Relaxed structures: I4/mmm Ba2ZrO4(110) on P-4m2 InGaSb2(100) [zincblende (110)]

3 cells of Ba2ZrO4(110) on 4 of InGaSb2(100), with [3-31] along [021]; the film is strained by +0.2% and −4.9% in the plane and +1.8% along its normal. The learned potential PET-MAD placed the film on the substrate, for up to three pairs of terminations. DFT then relaxed up to 6 Å on each side of the interface, with the rest of the substrate held and the rest of the film rigid, and the same atoms of each slab alone.

The interface (42 Ba, 20 Ga, 20 In, 84 O, 40 Sb and 21 Zr atoms), relaxed in r2SCAN+rVV10:
227
Lattice="8.8893 6.3882 0 -8.8893 6.3882 0 0 0 56" pbc="T T F"
Sb -2.229 4.46 6.708
Sb 2.215 4.46 6.708
Sb -2.229 10.848 6.708
Sb 2.215 10.848 6.708
In -4.452 5.939 7.459
In -0.007 5.939 7.459
In 4.438 5.939 7.459
In -0.007 12.327 7.459
Ga -2.217 3.246 9.091
Ga 2.228 3.246 9.091
Ga -2.217 9.634 9.091
Ga 2.228 9.634 9.091
Sb 0.003 1.752 9.151
Sb -4.441 8.14 9.151
Sb 0.003 8.14 9.151
Sb 4.448 8.14 9.151
In 0 0 11.368
Sb -2.222 4.681 11.368
Sb 2.222 4.681 11.368
In -4.445 6.388 11.368
In 0 6.388 11.368
In 4.445 6.388 11.368
Sb -2.222 11.069 11.368
Sb 2.222 11.069 11.368
Sb 0 1.708 13.59
Ga -2.222 3.194 13.59
Ga 2.222 3.194 13.59
Sb -4.445 8.096 13.59
Sb 0 8.096 13.59
Sb 4.445 8.096 13.59
Ga -2.222 9.582 13.59
Ga 2.222 9.582 13.59
In 0 0 15.813
Sb -2.222 4.681 15.813
Sb 2.222 4.681 15.813
In -4.445 6.388 15.813
In 0 6.388 15.813
In 4.445 6.388 15.813
Sb -2.222 11.069 15.813
Sb 2.222 11.069 15.813
Sb 0 1.708 18.035
Ga -2.222 3.194 18.035
Ga 2.222 3.194 18.035
Sb -4.445 8.096 18.035
Sb 0 8.096 18.035
Sb 4.445 8.096 18.035
Ga -2.222 9.582 18.035
Ga 2.222 9.582 18.035
In 0 0 20.257
Sb -2.222 4.681 20.257
Sb 2.222 4.681 20.257
In -4.445 6.388 20.257
In 0 6.388 20.257
In 4.445 6.388 20.257
Sb -2.222 11.069 20.257
Sb 2.222 11.069 20.257
Sb 4.456 8.152 22.42
Ga -2.149 9.512 22.397
Sb 0.015 1.678 22.496
Ga -2.175 3.207 22.497
Ga 2.192 3.195 22.486
Sb 0.059 8.03 22.549
Sb -4.436 8.126 22.467
Ga 2.225 9.623 22.509
In 4.394 6.286 24.471
Sb -2.134 11.176 24.471
In -4.352 6.369 24.635
In 0.111 0.086 24.814
Sb -2.187 4.625 24.764
Sb 2.227 4.583 24.773
Sb 2.289 11.083 24.763
In 0.028 6.359 24.853
Ga -2.123 9.264 26.205
Sb 4.471 7.599 26.849
Ga 2.484 9.355 26.822
Ga -2.4 2.921 26.85
Ga 2.373 2.942 26.941
Sb -4.199 7.939 27.009
Sb -0.023 1.611 27.15
Sb 0.066 8.155 27.129
O -2.775 3.729 28.51
O 2.68 10.122 28.529
O 2.634 3.646 28.683
Ba -4.565 5.483 29.571
Ba 1.243 5.653 29.694
Ba 7.314 5.582 29.974
Zr 4.131 3.619 30.125
Zr -1.67 3.606 30.192
O 4.618 5.562 30.165
Ba -1.817 7.99 30.161
Ba 4.362 8.058 30.167
Zr 1.472 9.948 30.159
Ba 1.405 1.615 30.264
O -1.325 5.627 30.277
O 1.134 11.946 30.325
O -4.604 7.948 30.386
O -1.615 1.581 30.479
O 1.691 7.921 30.456
O -0.253 9.832 31.372
O 0.029 3.608 31.461
O -3.127 3.77 31.511
O -3.065 9.959 31.508
O 2.897 10.16 31.546
O 2.852 3.765 31.592
O 7.372 5.637 33.047
O 4.401 7.985 33.013
Zr -1.611 9.973 33.014
O 1.425 1.571 33.07
Ba -1.595 1.719 33.124
Zr -4.562 3.676 33.099
Zr 1.352 3.659 33.084
Ba -7.557 5.478 33.108
Ba -1.575 5.487 33.126
Ba 4.359 5.485 33.092
O -1.592 7.919 33.101
Ba -4.572 8.117 33.108
Ba 1.365 8.104 33.099
O -4.495 5.682 33.324
O 1.358 5.678 33.295
O -3.07 3.594 34.571
O -0.106 3.594 34.571
O 2.857 3.594 34.571
O -3.069 9.983 34.571
O -0.106 9.982 34.571
O 2.857 9.983 34.571
O -1.591 1.535 36.079
Ba 1.377 1.726 36.077
Zr -1.588 3.594 36.076
Zr 4.339 3.594 36.076
Ba -4.553 5.461 36.076
Ba 1.374 5.461 36.076
Ba 7.3 5.461 36.076
O -7.512 5.652 36.075
O -1.586 5.652 36.075
O 4.34 5.652 36.075
O -4.554 7.924 36.079
O 1.372 7.924 36.079
Ba -1.586 8.114 36.077
Ba 4.34 8.114 36.077
Zr 1.375 9.982 36.076
O -3.069 3.594 37.582
O -0.106 3.594 37.582
O 2.857 3.594 37.582
O -3.07 9.982 37.582
O -0.106 9.983 37.582
O 2.857 9.982 37.582
O 1.372 1.535 39.09
Ba -1.586 1.726 39.088
Zr -4.551 3.594 39.087
Zr 1.375 3.594 39.087
Ba -7.516 5.461 39.087
Ba -1.589 5.461 39.087
Ba 4.337 5.461 39.087
O -4.549 5.652 39.086
O 1.377 5.652 39.086
O 7.303 5.652 39.086
O -1.591 7.924 39.09
O 4.335 7.924 39.09
Ba -4.55 8.114 39.088
Ba 1.377 8.114 39.088
Zr -1.588 9.982 39.087
O -3.07 3.594 40.593
O -0.106 3.594 40.593
O 2.857 3.594 40.593
O -3.069 9.983 40.593
O -0.106 9.982 40.593
O 2.857 9.983 40.593
O -1.591 1.535 42.101
Ba 1.377 1.726 42.099
Zr -1.588 3.594 42.098
Zr 4.339 3.594 42.098
Ba -4.553 5.461 42.098
Ba 1.374 5.461 42.098
Ba 7.3 5.461 42.098
O -7.512 5.652 42.097
O -1.586 5.652 42.097
O 4.34 5.652 42.097
O -4.554 7.924 42.101
O 1.372 7.924 42.101
Ba -1.586 8.114 42.099
Ba 4.34 8.114 42.099
Zr 1.375 9.982 42.098
O -3.069 3.594 43.603
O -0.106 3.594 43.604
O 2.857 3.594 43.603
O -3.07 9.982 43.604
O -0.106 9.983 43.603
O 2.857 9.982 43.604
Ba -1.59 1.748 45.092
Zr -4.594 3.594 45.147
Zr 1.332 3.594 45.147
Ba -7.518 5.441 45.093
Ba -1.592 5.441 45.093
Ba 4.335 5.441 45.093
Ba -4.553 8.136 45.092
Ba 1.374 8.136 45.092
Zr -1.631 9.982 45.147
O 1.408 1.522 45.161
O -4.513 5.666 45.159
O 1.413 5.666 45.159
O 7.339 5.666 45.159
O -1.555 7.91 45.161
O 4.371 7.91 45.161
O -3.008 3.594 46.538
O 2.919 3.594 46.538
O -0.044 9.982 46.538
O -0.08 3.595 46.634
O -3.043 9.984 46.634
O 2.884 9.984 46.634
Ba 1.236 1.644 48.135
Ba -4.69 5.549 48.131
Ba 1.236 5.549 48.131
Ba 7.162 5.549 48.131
Ba -1.727 8.032 48.135
Ba 4.2 8.032 48.135
Zr -1.889 3.595 48.195
Zr 4.037 3.595 48.195
Zr 1.074 9.984 48.195
O -1.316 1.663 48.314
O -7.244 5.529 48.31
O -1.318 5.529 48.31
O 4.609 5.529 48.31
O -4.279 8.052 48.314
O 1.647 8.052 48.314
O -3.512 3.597 49.274
O 2.414 3.597 49.274
O -0.549 9.986 49.274

The strained slab of I4/mmm Ba2ZrO4(110) alone (42 Ba, 84 O and 21 Zr atoms), relaxed in r2SCAN+rVV10:
147
Lattice="8.8893 6.3882 0 -8.8893 6.3882 0 0 0 33.6" pbc="T T F"
O -3.443 3.55 6.618
O 2.481 3.548 6.619
O -0.48 9.937 6.618
O -1.271 1.613 7.617
O -7.193 5.49 7.595
O -1.266 5.491 7.595
O 4.66 5.49 7.592
O -4.233 8.002 7.613
O 1.696 8.002 7.612
Zr -1.827 3.554 7.708
Zr 4.099 3.553 7.707
Zr 1.137 9.941 7.708
Ba 1.292 1.606 7.758
Ba -4.634 5.495 7.751
Ba 1.293 5.496 7.751
Ba 7.218 5.494 7.75
Ba -1.67 7.995 7.757
Ba 4.258 7.995 7.757
O -0.04 3.558 9.256
O -3.003 9.947 9.256
O 2.923 9.946 9.256
O -2.964 3.562 9.351
O 2.962 3.561 9.351
O -0.001 9.947 9.351
O 1.464 1.485 10.722
Zr -4.548 3.554 10.745
Zr 1.379 3.554 10.745
O -4.464 5.622 10.741
O 1.463 5.622 10.741
O 7.39 5.621 10.74
O -1.5 7.873 10.723
O 4.428 7.873 10.722
Zr -1.584 9.942 10.745
Ba -1.546 1.711 10.79
Ba -7.472 5.394 10.798
Ba -1.545 5.395 10.798
Ba 4.381 5.394 10.798
Ba -4.508 8.099 10.791
Ba 1.418 8.099 10.791
O -3.023 3.549 12.284
O -0.06 3.549 12.284
O 2.903 3.549 12.284
O -3.023 9.938 12.284
O -0.06 9.937 12.284
O 2.903 9.938 12.284
O -1.544 1.49 13.792
Ba 1.423 1.681 13.79
Zr -1.541 3.549 13.789
Zr 4.385 3.549 13.789
Ba -4.506 5.416 13.789
Ba 1.42 5.416 13.789
Ba 7.346 5.416 13.789
O -7.466 5.607 13.788
O -1.539 5.607 13.788
O 4.387 5.607 13.788
O -4.507 7.879 13.792
O 1.419 7.879 13.792
Ba -1.54 8.069 13.79
Ba 4.386 8.069 13.79
Zr 1.422 9.937 13.789
O -3.023 3.549 15.295
O -0.06 3.549 15.295
O 2.903 3.549 15.295
O -3.023 9.937 15.295
O -0.06 9.938 15.295
O 2.903 9.937 15.295
O 1.419 1.49 16.803
Ba -1.54 1.681 16.801
Zr -4.504 3.549 16.8
Zr 1.422 3.549 16.8
Ba -7.469 5.416 16.8
Ba -1.543 5.416 16.8
Ba 4.383 5.416 16.8
O -4.503 5.607 16.799
O 1.424 5.607 16.799
O 7.35 5.607 16.799
O -1.544 7.879 16.803
O 4.382 7.879 16.803
Ba -4.503 8.069 16.801
Ba 1.423 8.069 16.801
Zr -1.541 9.937 16.8
O -3.023 3.549 18.306
O -0.06 3.549 18.306
O 2.903 3.549 18.306
O -3.023 9.938 18.306
O -0.06 9.937 18.306
O 2.903 9.938 18.306
O -1.544 1.49 19.814
Ba 1.423 1.681 19.812
Zr -1.541 3.549 19.811
Zr 4.385 3.549 19.811
Ba -4.506 5.416 19.811
Ba 1.42 5.416 19.811
Ba 7.346 5.416 19.811
O -7.466 5.607 19.81
O -1.539 5.607 19.81
O 4.387 5.607 19.81
O -4.507 7.879 19.814
O 1.419 7.879 19.814
Ba -1.54 8.069 19.812
Ba 4.386 8.069 19.812
Zr 1.422 9.937 19.811
O -3.023 3.549 21.316
O -0.06 3.549 21.317
O 2.903 3.549 21.316
O -3.023 9.937 21.317
O -0.06 9.938 21.316
O 2.903 9.937 21.317
Ba -1.543 1.702 22.805
Ba -7.471 5.396 22.806
Ba -1.545 5.396 22.806
Ba 4.381 5.396 22.806
Ba -4.506 8.091 22.805
Ba 1.42 8.091 22.805
O 1.454 1.477 22.874
Zr -4.548 3.549 22.86
Zr 1.378 3.549 22.86
O -4.467 5.621 22.872
O 1.459 5.621 22.872
O 7.386 5.621 22.872
O -1.509 7.865 22.874
O 4.418 7.865 22.874
Zr -1.585 9.937 22.86
O -2.961 3.549 24.251
O 2.965 3.549 24.251
O -0.033 3.55 24.347
O -2.996 9.939 24.347
O 0.002 9.937 24.251
O 2.93 9.939 24.347
Ba 1.283 1.599 25.848
Ba -4.644 5.504 25.844
Ba 1.283 5.504 25.844
Ba 7.209 5.504 25.844
Ba -1.68 7.987 25.848
Ba 4.246 7.987 25.848
Zr -1.843 3.55 25.908
Zr 4.083 3.55 25.908
Zr 1.12 9.939 25.908
O -1.27 1.618 26.027
O -7.197 5.484 26.023
O -1.271 5.484 26.023
O 4.655 5.484 26.023
O -4.233 8.007 26.027
O 1.693 8.007 26.027
O -3.466 3.552 26.987
O 2.46 3.552 26.987
O -0.503 9.941 26.987

The interface (42 Ba, 20 Ga, 20 In, 84 O, 40 Sb and 21 Zr atoms), relaxed in r2SCAN+rVV10:
227
Lattice="8.8893 6.3882 0 -8.8893 6.3882 0 0 0 56" pbc="T T F"
Sb -0.003 1.559 6.631
Sb -4.447 7.947 6.631
Sb -0.003 7.947 6.631
Sb 4.442 7.947 6.631
Ga -2.225 2.757 7.492
Ga 2.219 2.757 7.492
Ga -2.225 9.146 7.492
Ga 2.219 9.146 7.492
In 0.003 0.08 9.064
In -4.442 6.468 9.064
In 0.003 6.468 9.064
In 4.447 6.468 9.064
Sb -2.223 4.736 9.225
Sb 2.222 4.736 9.225
Sb -2.223 11.124 9.225
Sb 2.222 11.124 9.225
Sb 0 1.708 11.392
Ga -2.222 3.194 11.392
Ga 2.222 3.194 11.392
Sb -4.445 8.096 11.392
Sb 0 8.096 11.392
Sb 4.445 8.096 11.392
Ga -2.222 9.582 11.392
Ga 2.222 9.582 11.392
In 0 0 13.614
Sb -2.222 4.681 13.614
Sb 2.222 4.681 13.614
In -4.445 6.388 13.614
In 0 6.388 13.614
In 4.445 6.388 13.614
Sb -2.222 11.069 13.614
Sb 2.222 11.069 13.614
Sb 0 1.708 15.837
Ga -2.222 3.194 15.837
Ga 2.222 3.194 15.837
Sb -4.445 8.096 15.837
Sb 0 8.096 15.837
Sb 4.445 8.096 15.837
Ga -2.222 9.582 15.837
Ga 2.222 9.582 15.837
In 0 0 18.059
Sb -2.222 4.681 18.059
Sb 2.222 4.681 18.059
In -4.445 6.388 18.059
In 0 6.388 18.059
In 4.445 6.388 18.059
Sb -2.222 11.069 18.059
Sb 2.222 11.069 18.059
Sb 0 1.708 20.281
Ga -2.222 3.194 20.281
Ga 2.222 3.194 20.281
Sb -4.445 8.096 20.281
Sb 0 8.096 20.281
Sb 4.445 8.096 20.281
Ga -2.222 9.582 20.281
Ga 2.222 9.582 20.281
Sb -2.19 4.706 22.471
Sb 2.198 4.692 22.473
In -4.422 6.396 22.524
In 4.413 6.411 22.532
In 8.875 6.378 22.487
Sb -2.245 11.098 22.458
Sb 2.224 11.106 22.459
In 0.009 6.481 22.592
Ga -2.209 3.145 24.607
Ga 2.176 3.09 24.583
Sb -0.029 1.622 24.739
Sb -4.392 8.137 24.744
Sb 4.391 8.165 24.729
Ga -2.284 9.757 24.74
Sb 0.019 8.312 24.84
Ga 2.315 9.815 24.77
In -0.027 5.967 26.344
In 4.133 6.327 26.813
Sb -2.18 4.34 26.936
Sb 2.176 4.364 26.855
In -4.085 6.341 26.872
In -0.036 12.598 26.917
Sb 6.466 4.692 27.014
Sb -6.509 4.75 27.081
O 3.324 7.062 28.671
O -3.285 7.057 28.823
O -0.087 0.609 28.907
Ba -4.621 9.177 29.548
O -0.907 8.93 29.775
Ba 1.64 8.973 29.843
Ba -1.363 2.662 30.048
Zr -1.648 7.134 30.103
Ba -4.442 5.093 30.238
Ba 1.516 5.208 30.231
O 1.678 2.701 30.287
O -1.133 5.191 30.256
Zr -7.455 7.056 30.262
Zr 4.514 7.055 30.277
Ba -1.352 11.386 30.301
O 4.883 9.053 30.356
O 4.791 5.016 30.463
O 1.741 11.42 30.489
O -5.692 7.177 31.534
O 3.088 7.149 31.632
O 6.231 7.066 31.566
O 0.149 7.192 31.629
O -2.799 7.303 31.687
O 0.19 0.718 31.752
O -4.239 5.07 33.049
O 1.647 5.051 33.048
Ba -1.37 5.247 33.134
Zr 1.559 7.126 33.137
Zr -4.355 7.156 33.126
O -1.294 11.397 33.14
Ba 1.615 2.579 33.2
O -1.323 2.762 33.223
Ba 4.558 5.187 33.19
Zr 7.515 7.091 33.18
Ba 4.58 8.966 33.207
Ba 1.626 11.588 33.207
Ba -1.346 8.935 33.268
O 1.692 9.148 33.345
O -4.32 9.157 33.446
O 0.132 0.664 34.666
O -5.794 7.053 34.666
O -2.831 7.052 34.666
O 0.132 7.053 34.666
O 3.095 7.052 34.666
O 6.059 7.053 34.666
Ba -1.351 2.531 36.172
O 1.616 2.722 36.17
O -1.352 4.994 36.174
O 4.574 4.994 36.174
Ba -4.311 5.184 36.172
Ba 1.615 5.184 36.172
Zr -7.275 7.052 36.172
Zr -1.349 7.052 36.172
Zr 4.577 7.052 36.172
Ba -4.314 8.919 36.172
Ba 1.612 8.919 36.172
O -1.348 9.111 36.17
O 4.579 9.111 36.17
O 1.611 11.382 36.174
Ba -1.348 11.572 36.172
O 0.132 0.664 37.677
O -5.794 7.052 37.677
O -2.831 7.053 37.677
O 0.132 7.052 37.677
O 3.095 7.053 37.677
O 6.058 7.052 37.677
Ba 1.612 2.531 39.183
O -1.348 2.722 39.181
O -4.315 4.994 39.185
O 1.611 4.994 39.185
Ba -1.348 5.184 39.183
Ba 4.578 5.184 39.183
Zr -4.312 7.052 39.182
Zr 1.614 7.052 39.182
Zr 7.54 7.052 39.182
Ba -1.351 8.919 39.183
Ba 4.575 8.919 39.183
O -4.311 9.111 39.181
O 1.616 9.111 39.181
O -1.352 11.382 39.185
Ba 1.615 11.572 39.183
O 0.132 0.664 40.688
O -5.794 7.053 40.688
O -2.831 7.052 40.688
O 0.132 7.053 40.688
O 3.095 7.052 40.688
O 6.059 7.053 40.688
Ba -1.351 2.531 42.194
O 1.616 2.722 42.192
O -1.352 4.994 42.196
O 4.574 4.994 42.196
Ba -4.311 5.184 42.194
Ba 1.615 5.184 42.194
Zr -7.275 7.052 42.193
Zr -1.349 7.052 42.193
Zr 4.577 7.052 42.193
Ba -4.314 8.919 42.194
Ba 1.612 8.919 42.194
O -1.348 9.111 42.192
O 4.579 9.111 42.192
O 1.611 11.382 42.196
Ba -1.348 11.572 42.194
O 0.132 0.664 43.699
O -5.794 7.052 43.699
O -2.831 7.053 43.699
O 0.132 7.052 43.699
O 3.095 7.053 43.699
O 6.058 7.052 43.699
Ba 1.61 2.511 45.188
Ba -1.351 5.206 45.188
Ba 4.575 5.206 45.188
Zr -4.356 7.052 45.242
Zr 1.57 7.052 45.242
Zr 7.496 7.052 45.242
Ba -1.353 8.899 45.188
Ba 4.573 8.899 45.188
Ba 1.612 11.594 45.188
O -1.312 2.736 45.254
O -4.28 4.98 45.257
O 1.646 4.98 45.257
O -4.275 9.125 45.254
O 1.652 9.125 45.254
O -1.317 11.368 45.257
O 0.194 0.664 46.633
O -2.769 7.052 46.633
O 3.157 7.052 46.633
O -5.767 7.053 46.729
O 0.159 7.053 46.729
O 6.085 7.053 46.729
Ba -1.488 2.619 48.226
Ba -4.451 5.102 48.23
Ba 1.475 5.102 48.23
Ba -4.452 9.007 48.226
Ba 1.475 9.007 48.226
Ba -1.488 11.49 48.23
Zr -7.577 7.053 48.29
Zr -1.651 7.053 48.29
Zr 4.275 7.053 48.29
O 1.884 2.599 48.405
O -7.004 5.121 48.409
O -1.078 5.122 48.409
O 4.848 5.122 48.409
O -1.079 8.987 48.405
O 4.847 8.987 48.405
O -0.311 0.667 49.37
O -3.274 7.056 49.37
O 2.652 7.055 49.37
